Relaxed structures from a DFT study of NH3 adsorbed on Ru(0001) precovered with 1.3 (Cp) per nm²

They can include metastable forms and reference structures, such as a clean host or a free molecule. Learned potentials proposed many of the starting structures, and made any amorphous part.

A slab (C10H13NRu100), relaxed in rev-vdW-DF2 with the first 50 atoms held:
124
Lattice="13.5531 0 0 -6.7765 11.7373 0 0 0 22.5" pbc="T T F"
Ru 0 1.565 6
Ru 2.711 1.565 6
Ru 5.421 1.565 6
Ru 8.132 1.565 6
Ru 10.842 1.565 6
Ru -1.355 3.912 6
Ru 1.355 3.912 6
Ru 4.066 3.912 6
Ru 6.777 3.912 6
Ru 9.487 3.912 6
Ru -2.711 6.26 6
Ru 0 6.26 6
Ru 2.711 6.26 6
Ru 5.421 6.26 6
Ru 8.132 6.26 6
Ru -4.066 8.607 6
Ru -1.355 8.607 6
Ru 1.355 8.607 6
Ru 4.066 8.607 6
Ru 6.776 8.607 6
Ru -5.421 10.955 6
Ru -2.711 10.955 6
Ru 0 10.955 6
Ru 2.711 10.955 6
Ru 5.421 10.955 6
Ru 1.355 0.782 8.138
Ru 4.066 0.782 8.138
Ru 6.777 0.782 8.138
Ru 9.487 0.782 8.138
Ru 12.198 0.782 8.138
Ru 0 3.13 8.138
Ru 2.711 3.13 8.138
Ru 5.421 3.13 8.138
Ru 8.132 3.13 8.138
Ru 10.843 3.13 8.138
Ru -1.355 5.477 8.138
Ru 1.355 5.477 8.138
Ru 4.066 5.477 8.138
Ru 6.777 5.477 8.138
Ru 9.487 5.477 8.138
Ru -2.711 7.825 8.138
Ru 0 7.825 8.138
Ru 2.711 7.825 8.138
Ru 5.421 7.825 8.138
Ru 8.132 7.825 8.138
Ru -4.066 10.172 8.138
Ru -1.355 10.172 8.138
Ru 1.355 10.172 8.138
Ru 4.066 10.172 8.138
Ru 6.777 10.172 8.138
Ru 2.708 10.951 10.242
Ru 0.001 1.562 10.28
Ru 2.712 1.556 10.269
Ru 5.413 1.566 10.26
Ru 8.134 1.573 10.265
Ru 10.848 1.569 10.258
Ru -1.356 3.914 10.274
Ru 1.355 3.917 10.287
Ru 4.075 3.91 10.274
Ru 6.785 3.918 10.271
Ru 9.493 3.918 10.288
Ru -2.711 6.264 10.273
Ru 0 6.262 10.26
Ru 2.71 6.259 10.281
Ru 5.426 6.266 10.264
Ru 8.135 6.263 10.278
Ru -4.063 8.608 10.276
Ru -1.359 8.603 10.285
Ru 1.357 8.603 10.28
Ru 4.067 8.609 10.29
Ru 6.775 8.608 10.279
Ru -5.417 10.956 10.27
Ru -2.715 10.952 10.265
Ru -0.004 10.956 10.277
Ru 5.42 10.954 10.272
Ru 1.37 0.781 12.328
Ru 6.774 0.768 12.338
Ru 9.504 0.793 12.343
Ru 0.026 3.148 12.333
Ru 2.674 3.146 12.32
Ru 8.163 3.177 12.331
Ru 10.842 3.165 12.332
Ru -1.349 5.477 12.341
Ru 1.338 5.453 12.328
Ru 4.081 5.471 12.32
Ru 6.782 5.511 12.341
Ru 9.487 5.481 12.344
Ru -2.708 7.822 12.346
Ru -0.021 7.83 12.33
Ru 5.452 7.793 12.33
Ru 8.135 7.824 12.341
Ru -1.36 10.129 12.324
Ru 1.326 10.149 12.321
Ru -4.083 10.159 12.338
Ru 6.815 10.162 12.327
Ru 4.058 0.772 12.433
Ru 12.231 0.796 12.423
Ru 5.413 3.146 12.372
Ru 2.708 7.791 12.395
Ru 4.083 10.171 12.392
C 6.464 2.23 14.437
C 12.204 0.007 14.532
C 4.964 0.428 14.535
C 9.949 0.723 14.456
C 6.394 0.776 14.467
C 11.354 1.16 14.508
C 5.128 2.779 14.506
C 4.571 10.539 14.502
C 3.2 10.997 14.45
C 4.198 1.637 14.556
N 2.629 7.647 14.601
H 7.356 2.8 14.723
H 2.343 10.404 14.782
H 11.651 2.14 14.887
H 2.758 6.661 14.851
H 1.705 7.94 14.937
H -2.17 11.21 14.921
H 13.209 -0.001 14.954
H 7.149 0.17 14.971
H 9.176 1.271 15
H 3.189 1.715 14.963
H 4.91 3.737 14.98
H 4.894 9.611 14.98
H 3.353 8.196 15.074

A slab (C10H13NRu100), relaxed in rev-vdW-DF2 with the first 50 atoms held:
124
Lattice="13.5531 0 0 -6.7765 11.7373 0 0 0 22.5" pbc="T T F"
Ru 0 1.565 6
Ru 2.711 1.565 6
Ru 5.421 1.565 6
Ru 8.132 1.565 6
Ru 10.842 1.565 6
Ru -1.355 3.912 6
Ru 1.355 3.912 6
Ru 4.066 3.912 6
Ru 6.777 3.912 6
Ru 9.487 3.912 6
Ru -2.711 6.26 6
Ru 0 6.26 6
Ru 2.711 6.26 6
Ru 5.421 6.26 6
Ru 8.132 6.26 6
Ru -4.066 8.607 6
Ru -1.355 8.607 6
Ru 1.355 8.607 6
Ru 4.066 8.607 6
Ru 6.776 8.607 6
Ru -5.421 10.955 6
Ru -2.711 10.955 6
Ru 0 10.955 6
Ru 2.711 10.955 6
Ru 5.421 10.955 6
Ru 1.355 0.782 8.138
Ru 4.066 0.782 8.138
Ru 6.777 0.782 8.138
Ru 9.487 0.782 8.138
Ru 12.198 0.782 8.138
Ru 0 3.13 8.138
Ru 2.711 3.13 8.138
Ru 5.421 3.13 8.138
Ru 8.132 3.13 8.138
Ru 10.843 3.13 8.138
Ru -1.355 5.477 8.138
Ru 1.355 5.477 8.138
Ru 4.066 5.477 8.138
Ru 6.777 5.477 8.138
Ru 9.487 5.477 8.138
Ru -2.711 7.825 8.138
Ru 0 7.825 8.138
Ru 2.711 7.825 8.138
Ru 5.421 7.825 8.138
Ru 8.132 7.825 8.138
Ru -4.066 10.172 8.138
Ru -1.355 10.172 8.138
Ru 1.355 10.172 8.138
Ru 4.066 10.172 8.138
Ru 6.777 10.172 8.138
Ru -0.009 1.568 10.276
Ru 2.702 1.569 10.27
Ru 5.416 1.559 10.277
Ru 8.133 1.567 10.272
Ru 10.841 1.568 10.275
Ru -1.36 3.911 10.275
Ru 1.355 3.917 10.283
Ru 4.063 3.914 10.268
Ru 6.774 3.909 10.279
Ru 9.489 3.91 10.274
Ru -2.712 6.257 10.274
Ru 0 6.262 10.282
Ru 2.715 6.261 10.274
Ru 5.423 6.258 10.253
Ru 8.132 6.26 10.281
Ru -4.063 8.613 10.277
Ru -1.353 8.607 10.271
Ru 1.352 8.609 10.267
Ru 4.066 8.605 10.26
Ru 6.776 8.611 10.257
Ru -5.428 10.96 10.27
Ru -2.711 10.954 10.259
Ru -0.001 10.951 10.271
Ru 2.706 10.954 10.28
Ru 5.417 10.953 10.283
Ru 1.297 0.814 12.344
Ru 6.827 0.798 12.329
Ru 9.478 0.754 12.334
Ru 12.208 0.754 12.334
Ru 0.028 3.131 12.332
Ru 2.692 3.132 12.328
Ru 5.439 3.12 12.325
Ru 8.1 3.133 12.331
Ru -1.34 5.496 12.334
Ru 1.326 5.464 12.33
Ru 6.812 5.457 12.336
Ru 9.467 5.5 12.331
Ru -2.701 7.771 12.331
Ru -0.011 7.816 12.327
Ru 8.14 7.809 12.323
Ru 1.354 10.185 12.328
Ru 4.063 10.206 12.331
Ru 6.758 10.185 12.327
Ru 4.075 0.799 12.365
Ru 10.843 3.128 12.393
Ru 4.064 5.455 12.407
Ru 2.686 7.834 12.432
Ru 5.432 7.83 12.358
Ru -4.079 10.153 12.358
Ru -1.348 10.167 12.428
C 4.321 0.436 14.498
C 3.568 5.826 14.529
C 4.945 6.243 14.484
C 2.74 7.05 14.543
C 5.014 7.704 14.476
C 3.623 8.181 14.513
C -2.236 9.827 14.544
C -3.673 10.143 14.49
C -1.499 11.053 14.549
C -3.78 11.588 14.452
N 10.844 3.127 14.592
H 2.089 0.394 14.735
H 5.78 5.615 14.805
H 10.722 2.17 14.941
H -1.819 3.499 14.938
H 10.079 3.711 14.942
H -1.854 8.88 14.927
H 3.352 9.173 14.879
H -0.488 11.159 14.943
H 4.523 1.397 14.973
H 3.238 4.89 14.981
H 1.735 7.073 14.965
H 5.812 8.236 14.999
H -4.426 9.513 14.969

A slab (C10H13NRu100), relaxed in rev-vdW-DF2 with the first 50 atoms held:
124
Lattice="13.5531 0 0 -6.7765 11.7373 0 0 0 22.5" pbc="T T F"
Ru 0 1.565 6
Ru 2.711 1.565 6
Ru 5.421 1.565 6
Ru 8.132 1.565 6
Ru 10.842 1.565 6
Ru -1.355 3.912 6
Ru 1.355 3.912 6
Ru 4.066 3.912 6
Ru 6.777 3.912 6
Ru 9.487 3.912 6
Ru -2.711 6.26 6
Ru 0 6.26 6
Ru 2.711 6.26 6
Ru 5.421 6.26 6
Ru 8.132 6.26 6
Ru -4.066 8.607 6
Ru -1.355 8.607 6
Ru 1.355 8.607 6
Ru 4.066 8.607 6
Ru 6.776 8.607 6
Ru -5.421 10.955 6
Ru -2.711 10.955 6
Ru 0 10.955 6
Ru 2.711 10.955 6
Ru 5.421 10.955 6
Ru 1.355 0.782 8.138
Ru 4.066 0.782 8.138
Ru 6.777 0.782 8.138
Ru 9.487 0.782 8.138
Ru 12.198 0.782 8.138
Ru 0 3.13 8.138
Ru 2.711 3.13 8.138
Ru 5.421 3.13 8.138
Ru 8.132 3.13 8.138
Ru 10.843 3.13 8.138
Ru -1.355 5.477 8.138
Ru 1.355 5.477 8.138
Ru 4.066 5.477 8.138
Ru 6.777 5.477 8.138
Ru 9.487 5.477 8.138
Ru -2.711 7.825 8.138
Ru 0 7.825 8.138
Ru 2.711 7.825 8.138
Ru 5.421 7.825 8.138
Ru 8.132 7.825 8.138
Ru -4.066 10.172 8.138
Ru -1.355 10.172 8.138
Ru 1.355 10.172 8.138
Ru 4.066 10.172 8.138
Ru 6.777 10.172 8.138
Ru 5.417 6.257 10.245
Ru 0 1.571 10.265
Ru 2.711 1.565 10.272
Ru 5.417 1.565 10.281
Ru 8.138 1.569 10.264
Ru 10.842 1.569 10.28
Ru -1.353 3.912 10.28
Ru 1.353 3.909 10.284
Ru 4.066 3.909 10.274
Ru 6.776 3.913 10.28
Ru 9.485 3.914 10.28
Ru -2.71 6.26 10.263
Ru -0.004 6.259 10.268
Ru 2.708 6.261 10.276
Ru 8.129 6.26 10.274
Ru -4.067 8.608 10.281
Ru -1.356 8.603 10.271
Ru 1.347 8.607 10.26
Ru 4.067 8.614 10.264
Ru 6.782 8.609 10.259
Ru -5.419 10.956 10.275
Ru -2.713 10.96 10.286
Ru 0.002 10.952 10.272
Ru 2.715 10.963 10.273
Ru 5.427 10.959 10.288
Ru 1.354 0.783 12.342
Ru 4.063 0.786 12.343
Ru 6.778 0.801 12.332
Ru 9.479 0.795 12.332
Ru 12.208 0.762 12.332
Ru 0.029 3.131 12.336
Ru 2.718 3.131 12.343
Ru 5.419 3.098 12.337
Ru 8.117 3.097 12.326
Ru 1.349 5.433 12.324
Ru 4.048 5.438 12.329
Ru -1.365 5.489 12.329
Ru 9.515 5.487 12.321
Ru -2.697 7.818 12.33
Ru 2.707 7.81 12.341
Ru 5.435 7.832 12.342
Ru -4.043 10.19 12.336
Ru -1.396 10.187 12.323
Ru 4.096 10.217 12.33
Ru 6.776 10.206 12.333
Ru 10.851 3.127 12.397
Ru 6.777 5.459 12.4
Ru -0.009 7.814 12.435
Ru 8.162 7.832 12.424
Ru 1.343 10.192 12.366
C 2.411 9.256 14.436
C 7.286 5.817 14.517
C 5.911 6.245 14.469
C 8.123 7.035 14.536
C 0.873 7.489 14.541
C 5.855 7.708 14.458
C 2.311 7.806 14.472
C 7.251 8.173 14.506
C 1.086 9.835 14.502
N 10.903 3.092 14.602
C 0.133 8.713 14.556
H 3.316 9.808 14.714
H 5.079 5.617 14.802
H 11.728 2.571 14.918
H 0.498 6.542 14.931
H 7.53 9.16 14.88
H 10.061 2.635 14.964
H 10.958 4.05 14.965
H 7.596 4.878 14.978
H 9.128 7.056 14.96
H 3.055 7.181 14.968
H 5.074 8.247 15.001
H -0.876 8.816 14.954
H 0.885 10.799 14.973

A slab (C10H13NRu100), relaxed in rev-vdW-DF2 with the first 50 atoms held:
124
Lattice="13.5531 0 0 -6.7765 11.7373 0 0 0 22.5" pbc="T T F"
Ru 0 1.565 6
Ru 2.711 1.565 6
Ru 5.421 1.565 6
Ru 8.132 1.565 6
Ru 10.842 1.565 6
Ru -1.355 3.912 6
Ru 1.355 3.912 6
Ru 4.066 3.912 6
Ru 6.777 3.912 6
Ru 9.487 3.912 6
Ru -2.711 6.26 6
Ru 0 6.26 6
Ru 2.711 6.26 6
Ru 5.421 6.26 6
Ru 8.132 6.26 6
Ru -4.066 8.607 6
Ru -1.355 8.607 6
Ru 1.355 8.607 6
Ru 4.066 8.607 6
Ru 6.776 8.607 6
Ru -5.421 10.955 6
Ru -2.711 10.955 6
Ru 0 10.955 6
Ru 2.711 10.955 6
Ru 5.421 10.955 6
Ru 1.355 0.782 8.138
Ru 4.066 0.782 8.138
Ru 6.777 0.782 8.138
Ru 9.487 0.782 8.138
Ru 12.198 0.782 8.138
Ru 0 3.13 8.138
Ru 2.711 3.13 8.138
Ru 5.421 3.13 8.138
Ru 8.132 3.13 8.138
Ru 10.843 3.13 8.138
Ru -1.355 5.477 8.138
Ru 1.355 5.477 8.138
Ru 4.066 5.477 8.138
Ru 6.777 5.477 8.138
Ru 9.487 5.477 8.138
Ru -2.711 7.825 8.138
Ru 0 7.825 8.138
Ru 2.711 7.825 8.138
Ru 5.421 7.825 8.138
Ru 8.132 7.825 8.138
Ru -4.066 10.172 8.138
Ru -1.355 10.172 8.138
Ru 1.355 10.172 8.138
Ru 4.066 10.172 8.138
Ru 6.777 10.172 8.138
Ru 2.707 10.952 10.243
Ru 0 1.564 10.284
Ru 2.713 1.557 10.271
Ru 5.412 1.568 10.261
Ru 8.134 1.571 10.269
Ru 10.848 1.566 10.268
Ru -1.355 3.912 10.277
Ru 1.353 3.917 10.278
Ru 4.073 3.912 10.27
Ru 6.782 3.92 10.27
Ru 9.493 3.917 10.28
Ru -2.71 6.265 10.276
Ru 0 6.261 10.274
Ru 2.711 6.26 10.284
Ru 5.427 6.263 10.271
Ru 8.132 6.263 10.28
Ru -4.062 8.609 10.278
Ru -1.359 8.604 10.276
Ru 1.355 8.604 10.275
Ru 4.069 8.606 10.272
Ru 6.774 8.61 10.276
Ru -5.42 10.956 10.269
Ru -2.713 10.953 10.266
Ru -0.005 10.957 10.277
Ru 5.421 10.952 10.268
Ru 1.369 0.785 12.329
Ru 6.772 0.772 12.336
Ru 0.036 3.126 12.326
Ru 2.669 3.15 12.322
Ru 10.824 3.146 12.325
Ru 8.165 3.181 12.333
Ru 1.381 5.481 12.334
Ru 4.062 5.495 12.332
Ru 6.789 5.513 12.341
Ru 9.463 5.482 12.335
Ru -2.729 7.849 12.337
Ru 0.025 7.848 12.329
Ru 2.707 7.797 12.334
Ru 5.429 7.794 12.335
Ru 8.136 7.826 12.34
Ru -1.361 10.123 12.329
Ru 1.336 10.134 12.329
Ru -4.082 10.16 12.338
Ru 6.814 10.163 12.33
Ru 4.057 0.776 12.429
Ru 9.505 0.791 12.352
Ru 12.227 0.789 12.431
Ru 5.411 3.149 12.375
Ru -1.351 5.482 12.393
Ru 4.07 10.153 12.377
C 6.434 2.28 14.443
C 3.123 11.039 14.448
C 4.989 0.434 14.53
C 6.408 0.822 14.464
C 9.969 0.758 14.47
C 11.404 1.102 14.525
C 5.084 2.788 14.513
C 4.458 10.486 14.498
C 5.393 11.627 14.533
C 4.186 1.619 14.556
N -1.331 5.548 14.595
H 7.309 2.872 14.732
H 2.238 10.474 14.757
H 11.767 2.046 14.933
H -1.244 6.52 14.908
H -2.118 11.202 14.905
H 6.402 11.549 14.938
H 7.176 0.239 14.975
H 9.225 1.359 14.997
H 3.177 1.665 14.965
H 4.832 3.743 14.976
H -0.535 5.012 14.957
H -2.204 5.159 14.965
H 4.684 9.528 14.969
